Relaxed point defects in InScS3 (I41/amd)

Each is one defect in a periodic cell, named by the atoms that it adds and removes. Nearby atoms may have rearranged, and its site needn't be the most stable one. Unless it was free, the lattice is the bulk crystal's, which may come from another functional.

One In vacancy (In15S48Sc16, net moment 1 μB), relaxed in r2SCAN+rVV10:
79
Lattice="-7.5996 -7.5996 0 7.5996 -7.5996 0 11.3994 11.3994 15.9846" pbc="T T T"
In 0.002 -7.745 0.039
S -5.578 -5.689 0.024
S 5.584 -5.693 0.024
In 0.005 -3.637 0.04
S -1.728 -5.69 0.073
S 1.735 -5.692 0.073
In -3.796 -9.491 1.149
In 3.803 -9.491 1.147
S 7.603 -6.713 2.55
Sc -5.269 -5.692 2.534
Sc 5.275 -5.691 2.534
S 0.003 -7.496 2.622
S 7.603 -4.67 2.553
S 0.004 -3.886 2.623
S 3.652 -7.536 2.75
Sc -1.69 -5.69 2.682
Sc 1.696 -5.692 2.681
S -3.645 -3.847 2.75
S -3.644 -7.536 2.753
S 3.651 -3.847 2.752
S 2.073 -5.694 5.25
S 5.473 -5.693 5.158
S 2.133 1.909 5.158
S 5.533 1.91 5.25
Sc 3.837 -11.241 5.358
S 5.585 -9.461 5.433
Sc 3.769 -7.742 5.358
Sc 3.769 -3.643 5.362
S 2.023 -1.862 5.438
S 5.583 -1.922 5.438
S 9.62 -1.922 5.432
Sc 3.837 -0.14 5.362
In 7.603 -5.691 6.447
In 0.003 -5.691 6.572
In 5.71 -9.468 7.999
S 7.598 -3.765 8.008
S 0.008 -3.714 8.04
S 3.79 -3.748 7.955
S 11.416 -3.732 7.953
In 1.909 -1.869 8.003
In 5.697 -1.915 8.003
In 9.496 -1.915 7.999
S 7.599 -0.07 8.04
S 11.39 -0.052 7.953
S 0.008 -0.019 8.008
S 3.817 -0.035 7.955
In 3.811 1.922 9.497
In 11.394 1.894 9.497
S 1.798 -1.878 10.55
S 5.808 -1.905 10.55
S 9.352 -1.905 10.544
S 5.853 5.722 10.544
Sc 7.582 -3.674 10.644
Sc 7.624 7.491 10.644
Sc 7.581 -0.133 10.659
Sc 7.624 3.949 10.658
S 5.886 -5.7 10.771
S 9.32 -5.683 10.772
S 5.9 1.917 10.773
S 9.306 1.9 10.773
S 11.401 0.065 13.084
S 3.805 3.752 13.084
S 7.552 0.186 13.231
S 15.253 0.191 13.222
S 7.654 3.631 13.231
S 15.152 3.627 13.222
S 3.804 0.226 13.435
Sc 9.633 1.842 13.411
Sc 13.171 1.842 13.411
Sc 2.035 1.975 13.412
Sc 5.574 1.975 13.412
S 11.402 3.591 13.434
In 7.423 -1.896 14.519
In 7.783 5.713 14.519
In 11.403 -1.891 14.557
S 9.69 1.699 15.967
S 13.115 1.701 15.966
S 5.516 2.119 15.967
S 17.29 2.117 15.966
